Relaxed structures: Im-3m Mo(110) on Pmmn Ag3Sn(100)

9 cells of Mo(110) on 2 of Ag3Sn(100), with [1-13] along [001]; the film is strained by +1.3% and −2.7% in the plane and +0.5% along its normal. The learned potential PET-MAD placed the film on the substrate, for up to three pairs of terminations. DFT then relaxed up to 6 Å on each side of the interface, with the rest of the substrate held and the rest of the film rigid, and the same atoms of each slab alone.

The interface (Ag30Mo54Sn10), relaxed in r2SCAN+rVV10:
94
Lattice="5.1652 0 0 0 12.0431 0 0 0 38.4" pbc="T T F"
Sn 0.898 0.003 7.608
Sn 0.898 6.025 7.608
Ag 0.903 3.01 7.85
Ag 0.903 9.031 7.85
Ag 3.447 1.488 7.865
Ag 3.447 4.535 7.865
Ag 3.447 7.51 7.865
Ag 3.447 10.557 7.865
Ag 4.311 0.001 10.213
Ag 1.71 1.463 10.206
Sn 4.273 3.013 10.225
Ag 1.707 4.561 10.206
Ag 4.311 6.023 10.213
Ag 1.71 7.484 10.206
Sn 4.273 9.035 10.225
Ag 1.707 10.582 10.206
Sn 0.869 0 12.614
Ag 3.425 1.506 12.614
Ag 0.894 3.011 12.614
Ag 3.425 4.516 12.614
Sn 0.869 6.021 12.614
Ag 3.425 7.527 12.614
Ag 0.894 9.032 12.614
Ag 3.425 10.537 12.614
Ag 1.75 1.48 15.047
Sn 4.31 2.989 14.995
Ag 1.783 4.513 15.03
Ag 4.29 6.045 15.022
Ag 1.685 7.522 14.988
Sn 4.219 9.05 14.971
Ag 1.68 10.556 15.019
Ag 4.265 12.037 15.029
Ag 3.372 7.633 17.348
Ag 3.559 1.541 17.43
Ag 3.745 4.505 17.403
Sn 1.111 5.994 17.418
Ag 0.694 9.049 17.371
Ag 3.295 10.53 17.408
Sn 0.833 0.021 17.481
Ag 1.117 3.027 17.463
Mo 0.417 4.792 19.845
Mo 3.326 6.166 19.833
Mo 1.059 7.551 19.82
Mo 3.939 8.89 19.848
Mo 1.626 10.219 19.828
Mo 4.462 11.543 19.848
Mo 2.169 0.864 19.861
Mo 5.008 2.16 19.86
Mo 2.735 3.486 19.86
Mo 4.182 4.167 22.049
Mo 1.896 5.518 22.03
Mo 4.76 6.848 22.019
Mo 2.462 8.197 22.019
Mo 0.168 9.531 22.034
Mo 3.031 10.872 22.046
Mo 0.733 0.161 22.054
Mo 3.603 1.496 22.06
Mo 1.308 2.837 22.061
Mo 2.174 0.831 24.283
Mo 5.038 2.168 24.283
Mo 2.743 3.513 24.28
Mo 0.449 4.849 24.279
Mo 3.323 6.188 24.272
Mo 1.031 7.522 24.271
Mo 3.903 8.856 24.274
Mo 1.607 10.196 24.276
Mo 4.473 11.531 24.28
Mo 0.74 0.162 26.516
Mo 3.609 1.5 26.516
Mo 1.314 2.838 26.516
Mo 4.183 4.176 26.516
Mo 1.887 5.514 26.516
Mo 4.757 6.853 26.516
Mo 2.461 8.191 26.516
Mo 0.166 9.529 26.516
Mo 3.035 10.867 26.516
Mo 2.176 0.832 28.75
Mo 5.045 2.17 28.75
Mo 2.75 3.508 28.75
Mo 0.454 4.846 28.75
Mo 3.324 6.184 28.75
Mo 1.028 7.522 28.75
Mo 3.898 8.861 28.75
Mo 1.602 10.199 28.75
Mo 4.471 11.537 28.75
Mo 0.742 0.16 30.899
Mo 3.612 1.498 30.899
Mo 1.316 2.836 30.899
Mo 4.186 4.174 30.899
Mo 1.89 5.512 30.899
Mo 4.759 6.85 30.899
Mo 2.464 8.188 30.899
Mo 0.168 9.527 30.899
Mo 3.038 10.865 30.899

The strained slab of Im-3m Mo(110) alone (Mo54), relaxed in r2SCAN+rVV10:
54
Lattice="5.1652 0 0 0 12.0431 0 0 0 24" pbc="T T F"
Mo 2.212 0.827 6.479
Mo 5.08 2.161 6.478
Mo 2.787 3.502 6.48
Mo 0.49 4.839 6.481
Mo 3.362 6.178 6.48
Mo 1.064 7.517 6.482
Mo 3.938 8.856 6.48
Mo 1.643 10.195 6.481
Mo 4.512 11.534 6.479
Mo 0.762 0.15 8.62
Mo 3.632 1.488 8.62
Mo 1.336 2.825 8.619
Mo 4.206 4.163 8.618
Mo 1.91 5.501 8.619
Mo 4.779 6.84 8.618
Mo 2.483 8.178 8.618
Mo 0.188 9.518 8.618
Mo 3.057 10.855 8.618
Mo 2.203 0.822 10.864
Mo 5.072 2.16 10.864
Mo 2.775 3.498 10.863
Mo 0.481 4.836 10.865
Mo 3.349 6.174 10.863
Mo 1.055 7.513 10.863
Mo 3.924 8.85 10.863
Mo 1.628 10.188 10.863
Mo 4.498 11.526 10.864
Mo 0.767 0.153 13.113
Mo 3.637 1.491 13.113
Mo 1.341 2.829 13.113
Mo 4.211 4.167 13.113
Mo 1.915 5.505 13.113
Mo 4.785 6.843 13.113
Mo 2.489 8.181 13.113
Mo 0.193 9.52 13.113
Mo 3.063 10.858 13.113
Mo 2.203 0.823 15.347
Mo 5.073 2.161 15.347
Mo 2.777 3.499 15.347
Mo 0.482 4.837 15.347
Mo 3.351 6.175 15.347
Mo 1.056 7.513 15.347
Mo 3.925 8.851 15.347
Mo 1.63 10.189 15.347
Mo 4.499 11.527 15.347
Mo 0.77 0.15 17.497
Mo 3.639 1.489 17.497
Mo 1.343 2.827 17.497
Mo 4.213 4.165 17.497
Mo 1.917 5.503 17.497
Mo 4.787 6.841 17.497
Mo 2.491 8.179 17.497
Mo 0.196 9.517 17.497
Mo 3.065 10.855 17.497
